Relaxed crystal structures

ThSnPo (I4/mmm), relaxed in r2SCAN+rVV10:
{"group": "I4/mmm", "cell": {"a": 4.404, "c": 19.056}, "sites": [["Th", "4e", 0, 0, 0.1274], ["Sn", "4c", 0, 0.5, 0], ["Po", "4e", 0, 0, 0.3103]]}

ThSnTe (I4/mmm), relaxed in r2SCAN+rVV10:
{"group": "I4/mmm", "cell": {"a": 4.349, "c": 18.687}, "sites": [["Th", "4e", 0, 0, 0.1324], ["Sn", "4c", 0, 0.5, 0], ["Te", "4e", 0, 0, 0.3112]]}

ThGeSe (I4/mmm), relaxed in r2SCAN+rVV10:
{"group": "I4/mmm", "cell": {"a": 4.049, "c": 17.546}, "sites": [["Th", "4e", 0, 0, 0.1326], ["Ge", "4c", 0, 0.5, 0], ["Se", "4e", 0, 0, 0.3115]]}

ThSnPo (P4/nmm), relaxed in r2SCAN+rVV10:
{"group": "P4/nmm", "origin": 2, "cell": {"a": 4.385, "c": 9.656}, "sites": [["Th", "2c", 0.25, 0.25, 0.2586], ["Sn", "2a", 0.75, 0.25, 0], ["Po", "2c", 0.25, 0.25, 0.6233]]}

PbThTe (I4/mmm), relaxed in r2SCAN+rVV10:
{"group": "I4/mmm", "cell": {"a": 4.413, "c": 18.701}, "sites": [["Th", "4e", 0, 0, 0.1355], ["Pb", "4c", 0, 0.5, 0], ["Te", "4e", 0, 0, 0.312]]}

USnTe (P4/nmm), relaxed in r2SCAN+rVV10:
{"group": "P4/nmm", "origin": 2, "cell": {"a": 4.264, "c": 9.352}, "sites": [["U", "2c", 0.25, 0.25, 0.2759], ["Sn", "2a", 0.75, 0.25, 0], ["Te", "2c", 0.25, 0.25, 0.6282]]}

USnTe (P4/nmm), relaxed in PBEsol:
{"group": "P4/nmm", "origin": 2, "cell": {"a": 4.227, "c": 8.72}, "sites": [["U", "2c", 0.25, 0.25, 0.2847], ["Sn", "2a", 0.75, 0.25, 0], ["Te", "2c", 0.25, 0.25, 0.6438]]}

ThGeTe (Imm2), relaxed in r2SCAN+rVV10:
{"group": "Imm2", "cell": {"a": 4.189, "b": 18.257, "c": 4.257}, "sites": [["Th", "4d", 0, 0.1229, 0], ["Te", "4d", 0, 0.3108, 0.0002], ["Ge", "2a", 0, 0, 0.4881], ["Ge", "2b", 0, 0.5, 0.5825]]}
